Relaxed crystal structures

ZnSiO3 (R-3), relaxed in r2SCANh:
{"group": "R-3", "cell": {"a": 4.734, "c": 13.735}, "sites": [["Zn", "6c", 0, 0, 0.3678], ["Si", "6c", 0, 0, 0.1602], ["O", "18f", 0.3242, 0.0392, 0.2385]]}

Mg4ZnO5 (R-3m), relaxed in r2SCANh:
{"group": "R-3m", "cell": {"a": 2.975, "c": 36.398}, "sites": [["Zn", "3a", 0, 0, 0], ["Mg", "6c", 0, 0, 0.1999], ["Mg", "6c", 0, 0, 0.4003], ["O", "6c", 0, 0, 0.1002], ["O", "6c", 0, 0, 0.2989], ["O", "3b", 0, 0, 0.5]]}

Mg4ZnO5 (C2/m), relaxed in r2SCANh:
{"group": "C2/m", "cell": {"a": 9.86, "b": 2.976, "c": 7.282, "beta": 119.52}, "sites": [["Zn", "2a", 0, 0, 0], ["Mg", "4i", 0.7985, 0, 0.2004], ["Mg", "4i", 0.5985, 0, 0.3982], ["O", "2c", 0, 0, 0.5], ["O", "4i", 0.2013, 0, 0.3029], ["O", "4i", 0.3975, 0, 0.1021]]}

Mg3ZnO4 (Cmmm), relaxed in r2SCANh:
{"group": "Cmmm", "cell": {"a": 8.417, "b": 5.948, "c": 2.979}, "sites": [["Zn", "2a", 0, 0, 0], ["Mg", "2b", 0.5, 0, 0], ["Mg", "4f", 0.25, 0.25, 0.5], ["O", "4g", 0.2526, 0, 0], ["O", "4j", 0, 0.2545, 0.5]]}

ZnHfO3 (R3c), relaxed in r2SCANh:
{"group": "R3c", "cell": {"a": 5.274, "c": 14.296}, "sites": [["Zn", "6a", 0, 0, 0], ["Hf", "6a", 0, 0, 0.2187], ["O", "18b", 0.0331, 0.3537, 0.2885]]}

Mg3ZnO4 (C2/m), relaxed in r2SCANh:
{"group": "C2/m", "cell": {"a": 9.865, "b": 2.978, "c": 5.153, "beta": 100.05}, "sites": [["Zn", "2a", 0, 0, 0], ["Mg", "4i", 0.7481, 0, 0.2489], ["Mg", "2d", 0, 0.5, 0.5], ["O", "4i", 0.1257, 0, 0.3788], ["O", "4i", 0.3721, 0, 0.1277]]}

ZnBe4O5 (I-4), relaxed in r2SCANh:
{"group": "I-4", "cell": {"a": 6.196, "c": 3.968}, "sites": [["Zn", "2a", 0, 0, 0], ["Be", "8g", 0.4028, 0.1939, 1.0044], ["O", "8g", 0.2216, 0.1146, 0.2877], ["O", "2c", 0, 0.5, 0.25]]}

ZnBe3O4 (P-43m), relaxed in r2SCANh:
{"group": "P-43m", "cell": {"a": 3.992}, "sites": [["Zn", "1a", 0, 0, 0], ["Be", "3c", 0, 0.5, 0.5], ["O", "4e", 0.2727, 0.2727, 0.2727]]}

ZnBe2O3 (Cmc21), relaxed in r2SCANh:
{"group": "Cmc2_1", "cell": {"a": 8.623, "b": 4.953, "c": 4.57}, "sites": [["Zn", "4a", 0, 0.3194, 0.99], ["Be", "8b", 0.1737, 0.8395, 0.0002], ["O", "8b", 0.1917, 0.8563, 0.3605], ["O", "4a", 0, 0.2855, 0.4244]]}

ZnBe2O3 (Cc), relaxed in r2SCANh:
{"group": "Cc", "cell": {"a": 4.923, "b": 8.634, "c": 4.857, "beta": 107.86}, "sites": [["Zn", "4a", 0, 0.0871, 0], ["Be", "4a", -0.0016, 0.4163, 0.0091], ["Be", "4a", 0.0077, 0.7421, 0.0102], ["O", "4a", 0.1561, 0.1082, 0.4151], ["O", "4a", 0.0866, 0.4204, 0.3712], ["O", "4a", 0.1487, 0.7265, 0.3766]]}

ZnBe2O3 (Cmcm), relaxed in r2SCANh:
{"group": "Cmcm", "cell": {"a": 8.624, "b": 4.989, "c": 5.089}, "sites": [["Zn", "4c", 0, 0.3275, 0.25], ["Be", "8g", 0.1691, 0.8353, 0.25], ["O", "8g", 0.1908, 0.1428, 0.25], ["O", "4c", 0, 0.7132, 0.25]]}

ZnBe2O3 (Imm2), relaxed in r2SCANh:
{"group": "Imm2", "cell": {"a": 2.805, "b": 8.548, "c": 4.083}, "sites": [["Zn", "2a", 0, 0, 0], ["Be", "4d", 0, 0.3285, 0.0043], ["O", "2b", 0, 0.5, 0.8298], ["O", "4d", 0, 0.1884, 0.7288]]}
